Relaxed structures: Fe(110) on N-ended TaN(10−12) (tungsten carbide structure)

The metal film is strained to fit the substrate, and the learned potential PET-MAD placed it. DFT then relaxed the substrate's upper half and the film's two nearest planes, with the rest of the film rigid.

The strained film alone (48 Fe atoms), relaxed in r2SCAN+rVV10:
48
Lattice="5.2145 2.6183 0 -5.2588 10.4732 0 0 0 26.1824" pbc="T T F"
Fe -0.559 6.177 14.318
Fe -3.191 11.489 14.323
Fe 1.316 3.958 15.123
Fe -2.516 8.593 15.137
Fe 0.103 1.877 15.22
Fe 3.527 2.769 15.239
Fe -1.087 4.109 15.22
Fe -2.859 6.095 15.241
Fe 1.694 6.415 15.232
Fe -0.133 8.289 15.229
Fe -4.71 9.78 15.232
Fe -1.229 10.621 15.227
Fe 2.743 4.665 17.046
Fe -3.94 7.867 17.039
Fe 2.203 2.226 17.135
Fe 0.459 5.687 17.127
Fe -1.659 6.851 17.146
Fe -3.389 10.306 17.137
Fe -0.352 0.889 17.289
Fe 0.048 3.308 17.271
Fe -2.133 4.441 17.289
Fe 0.95 8.099 17.288
Fe -1.233 9.223 17.273
Fe -0.834 11.65 17.289
Fe 0.946 1.576 19.24
Fe -1.235 2.667 19.24
Fe 3.553 2.885 19.24
Fe 1.373 3.976 19.24
Fe -0.807 5.067 19.24
Fe -2.987 6.158 19.24
Fe 1.8 6.376 19.24
Fe -0.38 7.467 19.24
Fe -2.56 8.558 19.24
Fe -4.74 9.649 19.24
Fe 0.047 9.867 19.24
Fe -2.133 10.958 19.24
Fe -0.358 0.921 21.259
Fe 2.249 2.23 21.259
Fe 0.069 3.322 21.259
Fe -2.111 4.412 21.259
Fe 2.676 4.631 21.259
Fe 0.496 5.722 21.259
Fe -1.684 6.812 21.259
Fe -3.864 7.904 21.259
Fe 0.924 8.122 21.259
Fe -1.257 9.213 21.259
Fe -3.437 10.304 21.259
Fe -0.83 11.613 21.259

The strained film alone (48 Fe atoms), relaxed in r2SCAN+rVV10:
48
Lattice="5.2145 2.6183 0 -5.2588 10.4732 0 0 0 26.1824" pbc="T T F"
Fe 0.811 2.004 15.857
Fe -1.369 3.095 15.857
Fe 3.418 3.313 15.857
Fe 1.238 4.404 15.857
Fe -0.942 5.495 15.857
Fe -3.122 6.586 15.857
Fe 1.665 6.804 15.857
Fe -0.515 7.895 15.857
Fe -2.695 8.986 15.857
Fe -4.875 10.077 15.857
Fe -0.088 10.295 15.857
Fe -2.268 11.386 15.857
Fe -0.499 1.361 17.847
Fe 2.108 2.671 17.847
Fe -0.072 3.762 17.847
Fe -2.252 4.853 17.847
Fe 2.536 5.071 17.847
Fe 0.356 6.162 17.847
Fe -1.824 7.253 17.847
Fe -4.005 8.344 17.847
Fe 0.783 8.562 17.847
Fe -1.397 9.653 17.847
Fe -3.577 10.744 17.847
Fe -0.97 12.053 17.847
Fe 0.798 2.03 19.874
Fe -1.382 3.121 19.874
Fe 3.405 3.339 19.874
Fe 1.225 4.43 19.874
Fe -0.955 5.521 19.874
Fe -3.135 6.612 19.874
Fe 1.652 6.83 19.874
Fe -0.528 7.921 19.874
Fe -2.708 9.012 19.874
Fe -4.888 10.103 19.874
Fe -0.101 10.322 19.874
Fe -2.281 11.412 19.874
Fe -0.506 1.376 21.893
Fe 2.101 2.685 21.893
Fe -0.079 3.776 21.893
Fe -2.259 4.867 21.893
Fe 2.528 5.085 21.893
Fe 0.348 6.176 21.893
Fe -1.832 7.267 21.893
Fe -4.012 8.358 21.893
Fe 0.776 8.576 21.893
Fe -1.405 9.667 21.893
Fe -3.585 10.758 21.893
Fe -0.977 12.067 21.893

The substrate's slab alone (28 N and 28 Ta atoms), relaxed in r2SCAN+rVV10:
56
Lattice="5.2145 2.6183 0 -5.2588 10.4732 0 0 0 26.1824" pbc="T T F"
Ta -1.208 2.67 5.5
Ta -2.522 5.289 5.5
Ta -3.837 7.907 5.5
Ta -5.152 10.525 5.5
N 0.755 2.019 6.297
N -0.56 4.637 6.297
N -1.874 7.255 6.297
N -3.189 9.873 6.297
Ta 2.724 3.007 6.587
Ta 1.409 5.625 6.587
Ta 0.094 8.243 6.587
Ta -1.221 10.862 6.587
N 4.684 2.351 7.48
N 3.369 4.969 7.48
N 2.054 7.588 7.48
N 0.739 10.206 7.48
Ta 1.413 0.71 7.897
Ta 0.099 3.328 7.897
Ta -1.216 5.946 7.897
Ta -2.531 8.565 7.897
N 2.048 2.667 8.696
N 0.733 5.286 8.696
N -0.582 7.904 8.696
N -1.897 10.522 8.696
Ta 3.988 3.642 9.161
Ta 2.674 6.26 9.161
Ta 1.359 8.879 9.161
Ta 0.044 11.497 9.161
N 0.712 0.358 10.017
N -0.603 2.976 10.017
N -1.917 5.594 10.017
N -3.232 8.212 10.017
Ta 2.655 1.333 10.376
Ta 1.34 3.951 10.375
Ta 0.026 6.57 10.376
Ta -1.289 9.188 10.376
N 3.278 3.286 11.139
N 1.964 5.903 11.14
N 0.649 8.522 11.139
N -0.665 11.141 11.139
Ta 0.06 1.67 11.767
Ta -1.254 4.288 11.767
Ta -2.568 6.907 11.768
Ta -3.883 9.525 11.768
N 1.988 0.999 12.372
N 0.673 3.616 12.372
N -0.641 6.234 12.372
N -1.956 8.854 12.372
Ta 3.857 1.937 12.883
Ta 2.541 4.555 12.88
Ta 1.228 7.173 12.883
Ta -0.088 9.791 12.881
N 4.064 3.679 13.647
N 2.748 6.3 13.647
N 1.436 8.918 13.647
N 0.121 11.537 13.647
